Relaxed structures from a DFT study of a vacancy of Ge next to a vacancy of Ge in Ge (Fd-3m); at the measured lattice

They can include metastable forms, forms that only their symmetry keeps from distorting, and reference structures, such as a clean host or a free molecule. Many lattices were held, and may come from another functional. Learned potentials proposed many of the starting structures, and made any amorphous part.

A supercell with the defect (214 Ge atoms, charge -3, net moment 1 μB), relaxed in HSE06:
214
Lattice="-16.9712 0.0001 0 -0.0001 16.9732 0 0 0 -16.9735" pbc="T T T"
Ge -4.738 0.973 -16.519
Ge -2.364 3.317 -16.473
Ge -16.381 0.684 -16.365
Ge -10.601 0.709 -16.277
Ge -13.456 3.519 -16.282
Ge -7.762 3.539 -16.255
Ge -16.301 6.319 -16.287
Ge -4.956 6.346 -16.252
Ge -10.611 6.359 -16.269
Ge -13.448 9.19 -16.275
Ge -7.778 9.195 -16.266
Ge -2.127 9.185 -16.273
Ge -16.278 12.04 -16.275
Ge -10.603 12.039 -16.275
Ge -4.939 12.031 -16.277
Ge -13.458 14.865 -16.276
Ge -7.732 14.89 -16.292
Ge -2.08 14.929 -16.34
Ge -3.55 16.347 -14.969
Ge -12.026 2.12 -14.865
Ge -6.292 2.094 -14.928
Ge -0.772 2.144 -14.944
Ge -14.861 4.941 -14.864
Ge -9.191 4.947 -14.856
Ge -3.503 4.886 -14.919
Ge -12.026 7.781 -14.857
Ge -6.362 7.78 -14.853
Ge -0.713 7.761 -14.864
Ge -14.86 10.615 -14.862
Ge -9.191 10.619 -14.857
Ge -3.534 10.612 -14.858
Ge -12.027 13.452 -14.864
Ge -6.35 13.455 -14.865
Ge -0.729 13.473 -14.881
Ge -14.909 16.29 -14.904
Ge -9.171 16.274 -14.869
Ge -13.462 0.708 -13.465
Ge -7.741 0.724 -13.476
Ge -2.124 0.709 -13.483
Ge -16.295 3.516 -13.481
Ge -4.955 3.541 -13.464
Ge -2.135 6.333 -13.466
Ge -2.12 12.039 -13.454
Ge -16.276 14.862 -13.453
Ge -10.599 14.863 -13.451
Ge -4.923 14.904 -13.497
Ge -10.608 3.533 -13.442
Ge -13.443 6.359 -13.444
Ge -7.779 6.364 -13.436
Ge -16.273 9.189 -13.448
Ge -10.607 9.197 -13.441
Ge -4.948 9.196 -13.437
Ge -13.44 12.029 -13.446
Ge -7.767 12.037 -13.446
Ge -3.533 2.123 -12.052
Ge -3.536 13.467 -12.052
Ge -14.868 2.119 -12.042
Ge -9.173 2.118 -12.044
Ge -12.024 4.944 -12.025
Ge -6.357 4.945 -12.03
Ge -0.714 4.936 -12.042
Ge -14.857 7.775 -12.028
Ge -9.191 7.781 -12.023
Ge -3.533 7.768 -12.035
Ge -12.023 10.612 -12.027
Ge -6.357 10.62 -12.023
Ge -0.715 10.613 -12.034
Ge -14.856 13.447 -12.032
Ge -9.186 13.447 -12.029
Ge -12.025 16.272 -12.039
Ge -6.348 16.275 -12.046
Ge -0.72 16.279 -12.039
Ge -16.276 0.708 -10.609
Ge -10.598 0.715 -10.616
Ge -4.939 0.711 -10.617
Ge -13.446 3.531 -10.611
Ge -7.774 3.534 -10.61
Ge -2.127 3.525 -10.614
Ge -16.272 6.352 -10.613
Ge -10.607 6.362 -10.606
Ge -4.947 6.359 -10.607
Ge -13.438 9.191 -10.611
Ge -7.772 9.197 -10.606
Ge -2.12 9.191 -10.611
Ge -16.269 12.025 -10.614
Ge -10.603 12.028 -10.612
Ge -4.938 12.043 -10.614
Ge -13.437 14.859 -10.613
Ge -7.763 14.864 -10.615
Ge -2.124 14.86 -10.613
Ge -12.023 2.114 -9.192
Ge -6.352 2.121 -9.193
Ge -0.714 2.119 -9.182
Ge -14.861 4.938 -9.187
Ge -9.188 4.944 -9.19
Ge -3.532 4.944 -9.189
Ge -12.023 7.775 -9.191
Ge -6.357 7.779 -9.189
Ge -0.715 7.768 -9.193
Ge -14.853 10.607 -9.197
Ge -9.188 10.612 -9.192
Ge -3.535 10.618 -9.188
Ge -12.018 13.442 -9.197
Ge -0.709 13.444 -9.195
Ge -6.352 13.452 -9.187
Ge -14.854 16.27 -9.194
Ge -9.175 16.272 -9.187
Ge -3.526 16.279 -9.187
Ge -13.453 0.715 -7.766
Ge -7.748 0.709 -7.752
Ge -16.276 3.532 -7.756
Ge -10.602 3.531 -7.768
Ge -4.934 3.52 -7.763
Ge -2.118 6.349 -7.763
Ge -13.439 6.356 -7.775
Ge -7.769 6.358 -7.77
Ge -16.266 9.184 -7.78
Ge -10.603 9.19 -7.776
Ge -4.94 9.188 -7.764
Ge -13.435 12.023 -7.78
Ge -7.769 12.028 -7.776
Ge -2.12 12.038 -7.76
Ge -16.272 14.859 -7.772
Ge -10.602 14.86 -7.777
Ge -4.937 14.866 -7.758
Ge -2.121 0.707 -7.747
Ge -12.027 4.938 -6.352
Ge -6.349 4.939 -6.351
Ge -14.856 7.769 -6.357
Ge -9.187 7.774 -6.358
Ge -12.018 10.607 -6.362
Ge -6.355 10.614 -6.355
Ge -0.709 10.601 -6.364
Ge -14.85 13.437 -6.367
Ge -9.182 13.446 -6.359
Ge -12.027 16.269 -6.365
Ge -14.884 2.103 -6.331
Ge -9.173 2.117 -6.346
Ge -3.516 2.134 -6.315
Ge -0.733 4.924 -6.325
Ge -3.539 7.752 -6.341
Ge -3.516 13.475 -6.326
Ge -6.309 16.29 -6.305
Ge -0.688 16.273 -6.333
Ge -10.611 0.707 -4.944
Ge -16.347 0.772 -4.868
Ge -13.46 3.532 -4.938
Ge -7.735 3.515 -4.915
Ge -2.058 3.467 -4.854
Ge -16.272 6.35 -4.941
Ge -4.927 6.309 -4.901
Ge -10.601 6.351 -4.941
Ge -13.432 9.184 -4.947
Ge -7.767 9.188 -4.941
Ge -2.123 9.182 -4.941
Ge -16.263 12.015 -4.95
Ge -10.601 12.025 -4.946
Ge -4.942 12.038 -4.939
Ge -13.449 14.861 -4.944
Ge -7.762 14.863 -4.939
Ge -2.133 14.92 -4.876
Ge -4.845 0.688 -4.836
Ge -14.888 16.271 -3.551
Ge -12.035 2.118 -3.529
Ge -6.281 2.129 -3.47
Ge -3.553 4.838 -3.458
Ge -14.897 4.916 -3.508
Ge -9.175 4.935 -3.527
Ge -12.023 7.765 -3.526
Ge -6.352 7.76 -3.529
Ge -0.721 7.757 -3.522
Ge -14.851 10.6 -3.534
Ge -9.181 10.613 -3.529
Ge -3.53 10.611 -3.529
Ge -12.026 13.441 -3.537
Ge -0.692 13.449 -3.546
Ge -6.33 13.476 -3.516
Ge -9.188 16.274 -3.53
Ge -0.984 1.838 -3.277
Ge -3.251 16.47 -3.279
Ge -16.372 3.459 -2.179
Ge -4.873 14.933 -2.158
Ge -13.47 0.705 -2.123
Ge -7.748 0.697 -2.122
Ge -10.605 3.523 -2.117
Ge -13.456 6.344 -2.126
Ge -7.747 6.33 -2.106
Ge -2.125 6.315 -2.11
Ge -16.274 9.182 -2.118
Ge -10.602 9.188 -2.121
Ge -4.943 9.185 -2.115
Ge -13.454 12.034 -2.12
Ge -7.76 12.041 -2.124
Ge -2.123 12.045 -2.121
Ge -16.343 14.922 -2.097
Ge -10.608 14.855 -2.122
Ge -4.768 3.309 -1.869
Ge -0.976 16.47 -0.985
Ge -14.905 2.127 -0.726
Ge -9.167 2.12 -0.711
Ge -0.771 4.848 -0.678
Ge -12.029 4.942 -0.711
Ge -6.302 4.888 -0.721
Ge -14.869 7.757 -0.704
Ge -9.179 7.765 -0.707
Ge -3.535 7.753 -0.708
Ge -12.024 10.615 -0.708
Ge -6.359 10.611 -0.709
Ge -0.715 10.612 -0.714
Ge -14.887 13.473 -0.726
Ge -9.171 13.46 -0.708
Ge -3.536 13.472 -0.705
Ge -12.031 16.277 -0.717
Ge -6.272 16.327 -0.696

A supercell with the defect (214 Ge atoms, charge -3, net moment 3 μB), relaxed in HSE06:
214
Lattice="-16.9712 0.0001 0 -0.0001 16.9732 0 0 0 -16.9735" pbc="T T T"
Ge -4.689 0.98 -16.516
Ge -2.367 3.368 -16.467
Ge -16.375 0.681 -16.365
Ge -10.598 0.711 -16.275
Ge -13.458 3.52 -16.277
Ge -7.751 3.534 -16.252
Ge -16.303 6.324 -16.288
Ge -10.609 6.358 -16.266
Ge -4.963 6.358 -16.253
Ge -13.446 9.188 -16.275
Ge -7.78 9.198 -16.266
Ge -2.127 9.188 -16.272
Ge -16.274 12.037 -16.273
Ge -10.602 12.038 -16.276
Ge -4.941 12.034 -16.276
Ge -13.452 14.863 -16.276
Ge -7.728 14.894 -16.293
Ge -2.098 14.924 -16.325
Ge -0.796 2.138 -14.953
Ge -3.572 16.337 -14.952
Ge -12.026 2.12 -14.863
Ge -6.281 2.075 -14.933
Ge -14.87 4.94 -14.862
Ge -9.187 4.943 -14.856
Ge -3.525 4.904 -14.904
Ge -12.027 7.777 -14.856
Ge -0.713 7.764 -14.863
Ge -14.858 10.613 -14.861
Ge -9.194 10.619 -14.856
Ge -3.535 10.614 -14.858
Ge -12.025 13.45 -14.863
Ge -6.353 13.455 -14.862
Ge -0.727 13.472 -14.884
Ge -14.904 16.288 -14.907
Ge -9.169 16.274 -14.866
Ge -6.367 7.785 -14.849
Ge -13.463 0.705 -13.465
Ge -7.741 0.727 -13.475
Ge -2.134 0.699 -13.48
Ge -16.317 3.512 -13.487
Ge -4.965 3.533 -13.461
Ge -2.136 6.338 -13.462
Ge -2.119 12.038 -13.453
Ge -16.273 14.859 -13.455
Ge -10.599 14.863 -13.451
Ge -4.925 14.89 -13.483
Ge -10.609 3.532 -13.44
Ge -13.448 6.355 -13.444
Ge -7.782 6.363 -13.435
Ge -16.273 9.188 -13.446
Ge -10.61 9.194 -13.441
Ge -4.95 9.199 -13.436
Ge -13.439 12.027 -13.446
Ge -7.77 12.034 -13.445
Ge -3.535 2.123 -12.051
Ge -14.875 2.122 -12.048
Ge -9.176 2.116 -12.04
Ge -12.027 4.945 -12.024
Ge -6.361 4.944 -12.026
Ge -0.717 4.937 -12.038
Ge -14.857 7.775 -12.027
Ge -9.194 7.78 -12.021
Ge -3.536 7.769 -12.034
Ge -12.023 10.611 -12.027
Ge -6.36 10.619 -12.022
Ge -0.715 10.612 -12.033
Ge -14.856 13.446 -12.034
Ge -9.187 13.447 -12.028
Ge -3.536 13.459 -12.044
Ge -12.026 16.272 -12.04
Ge -6.351 16.273 -12.045
Ge -0.716 16.278 -12.041
Ge -16.274 0.708 -10.611
Ge -10.602 0.712 -10.613
Ge -4.942 0.71 -10.617
Ge -13.452 3.529 -10.613
Ge -7.778 3.533 -10.606
Ge -2.129 3.524 -10.612
Ge -16.274 6.352 -10.613
Ge -10.61 6.36 -10.606
Ge -4.95 6.358 -10.606
Ge -13.439 9.19 -10.611
Ge -7.775 9.195 -10.606
Ge -2.122 9.189 -10.61
Ge -16.268 12.024 -10.614
Ge -10.603 12.026 -10.612
Ge -4.94 12.038 -10.612
Ge -13.436 14.856 -10.615
Ge -7.765 14.863 -10.615
Ge -2.122 14.859 -10.614
Ge -12.026 2.116 -9.19
Ge -6.355 2.12 -9.191
Ge -0.714 2.117 -9.184
Ge -14.862 4.938 -9.187
Ge -9.192 4.946 -9.188
Ge -3.535 4.943 -9.187
Ge -12.025 7.775 -9.19
Ge -6.361 7.778 -9.188
Ge -0.716 7.765 -9.191
Ge -14.854 10.607 -9.196
Ge -9.189 10.611 -9.191
Ge -3.535 10.614 -9.192
Ge -12.018 13.441 -9.196
Ge -0.707 13.443 -9.196
Ge -6.354 13.45 -9.189
Ge -14.851 16.269 -9.195
Ge -9.176 16.272 -9.188
Ge -3.527 16.278 -9.19
Ge -13.452 0.714 -7.762
Ge -7.752 0.706 -7.753
Ge -2.121 0.705 -7.751
Ge -16.276 3.529 -7.757
Ge -10.603 3.53 -7.763
Ge -4.94 3.522 -7.761
Ge -2.119 6.345 -7.759
Ge -13.441 6.355 -7.774
Ge -7.773 6.357 -7.768
Ge -16.267 9.183 -7.78
Ge -10.604 9.19 -7.776
Ge -4.942 9.189 -7.769
Ge -13.435 12.022 -7.78
Ge -7.77 12.027 -7.775
Ge -2.121 12.032 -7.768
Ge -16.269 14.859 -7.774
Ge -10.601 14.857 -7.777
Ge -4.939 14.864 -7.764
Ge -12.03 4.938 -6.351
Ge -14.857 7.768 -6.357
Ge -9.189 7.775 -6.357
Ge -12.018 10.608 -6.361
Ge -6.355 10.613 -6.356
Ge -0.708 10.602 -6.366
Ge -14.847 13.439 -6.367
Ge -9.18 13.446 -6.358
Ge -12.02 16.269 -6.362
Ge -14.887 2.1 -6.328
Ge -9.167 2.123 -6.339
Ge -3.52 2.131 -6.321
Ge -6.355 4.942 -6.348
Ge -0.733 4.916 -6.321
Ge -3.538 7.762 -6.349
Ge -3.52 13.465 -6.338
Ge -6.31 16.289 -6.313
Ge -0.69 16.269 -6.338
Ge -16.262 12.016 -4.952
Ge -10.604 0.708 -4.94
Ge -16.349 0.761 -4.867
Ge -13.459 3.529 -4.937
Ge -7.728 3.515 -4.899
Ge -2.074 3.463 -4.852
Ge -16.274 6.348 -4.941
Ge -4.93 6.327 -4.916
Ge -10.603 6.352 -4.94
Ge -13.433 9.183 -4.946
Ge -7.77 9.19 -4.941
Ge -2.123 9.187 -4.944
Ge -10.601 12.024 -4.946
Ge -4.944 12.037 -4.94
Ge -13.443 14.861 -4.945
Ge -7.759 14.861 -4.941
Ge -2.133 14.901 -4.895
Ge -4.855 0.69 -4.847
Ge -14.882 16.269 -3.551
Ge -12.031 2.117 -3.528
Ge -14.899 4.912 -3.509
Ge -9.178 4.938 -3.526
Ge -3.552 4.873 -3.481
Ge -12.025 7.764 -3.526
Ge -6.354 7.765 -3.53
Ge -0.716 7.766 -3.526
Ge -14.848 10.603 -3.535
Ge -9.182 10.614 -3.527
Ge -3.53 10.613 -3.53
Ge -12.02 13.444 -3.536
Ge -0.694 13.444 -3.549
Ge -6.327 13.476 -3.515
Ge -9.172 16.28 -3.526
Ge -6.26 2.144 -3.446
Ge -0.978 1.843 -3.279
Ge -3.281 16.438 -3.323
Ge -16.371 3.456 -2.17
Ge -13.466 0.705 -2.122
Ge -7.732 0.703 -2.109
Ge -10.604 3.524 -2.114
Ge -13.458 6.342 -2.124
Ge -7.753 6.337 -2.107
Ge -2.124 6.331 -2.12
Ge -16.271 9.187 -2.12
Ge -10.604 9.188 -2.12
Ge -4.944 9.188 -2.116
Ge -13.447 12.033 -2.122
Ge -7.761 12.041 -2.124
Ge -2.122 12.043 -2.122
Ge -16.325 14.902 -2.105
Ge -10.6 14.86 -2.122
Ge -4.885 14.93 -2.143
Ge -4.74 3.37 -1.878
Ge -0.936 16.433 -0.963
Ge -14.9 2.126 -0.722
Ge -9.164 2.123 -0.708
Ge -12.029 4.941 -0.707
Ge -6.308 4.903 -0.721
Ge -0.768 4.869 -0.693
Ge -14.868 7.76 -0.705
Ge -9.182 7.769 -0.707
Ge -3.535 7.759 -0.708
Ge -12.023 10.614 -0.708
Ge -6.359 10.613 -0.708
Ge -0.713 10.613 -0.713
Ge -14.877 13.465 -0.723
Ge -9.169 13.461 -0.706
Ge -3.534 13.47 -0.708
Ge -12.026 16.278 -0.716
Ge -6.257 16.344 -0.671
